Relaxed structures from a DFT study of gaseous Al(OMe)3; name: trimethoxoaluminium

They can include metastable forms and fragments. An ion may have rearranged or come apart. Learned potentials proposed many of the starting structures.

The neutral form of Al(OMe)3 (1 Al, 3 C, 9 H and 3 O atoms, singlet), relaxed in ωB97X-D3(BJ):
16
pbc="F F F"
Al -0.011 -0.007 0
C 0.387 -1.103 -2.562
O -0.134 -0.14 -1.675
H -0.434 -1.597 -3.111
H 1.046 -0.618 -3.303
H 0.97 -1.882 -2.041
C -1.484 2.374 0.306
O -0.74 1.284 0.799
H -1.598 2.342 -0.792
H -0.987 3.324 0.572
H -2.491 2.381 0.757
C 1.1 -1.269 2.257
O 0.845 -1.164 0.874
H 2.188 -1.246 2.445
H 0.71 -2.227 2.642
H 0.634 -0.451 2.833

The cation of Al(OMe)3 (1 Al, 3 C, 9 H and 3 O atoms, charge +1, doublet), relaxed in ωB97X-D3(BJ):
16
pbc="F F F"
Al -0.188 0.182 -0.577
C 0.536 -1.398 -2.683
O -0.09 -0.292 -2.172
H -0.123 -2.213 -3.004
H 1.48 -1.211 -3.208
H 1.131 -1.789 -0.13
C -1.536 2.516 0.625
O -0.791 1.32 0.417
H -1.93 2.904 -0.326
H -0.881 3.271 1.083
H -2.373 2.302 1.305
C 0.972 -1.129 1.829
O 0.732 -1.058 0.376
H 2.055 -1.09 2
H 0.532 -2.061 2.204
H 0.472 -0.254 2.258

The anion of Al(OMe)3 (1 Al, 3 C, 9 H and 3 O atoms, charge -1, doublet), relaxed in ωB97X-D3(BJ):
16
pbc="F F F"
Al -0.417 -0.26 0.056
C 0.395 -1.055 -2.491
O -0.07 -0.044 -1.657
H -0.343 -1.878 -2.619
H 0.608 -0.652 -3.504
H 1.332 -1.519 -2.117
C -1.413 2.334 0.29
O -0.616 1.319 0.809
H -1.139 2.598 -0.753
H -1.311 3.255 0.901
H -2.493 2.069 0.282
C 1.092 -1.233 2.191
O 0.929 -1.103 0.816
H 2.057 -1.732 2.42
H 0.292 -1.846 2.661
H 1.096 -0.253 2.714
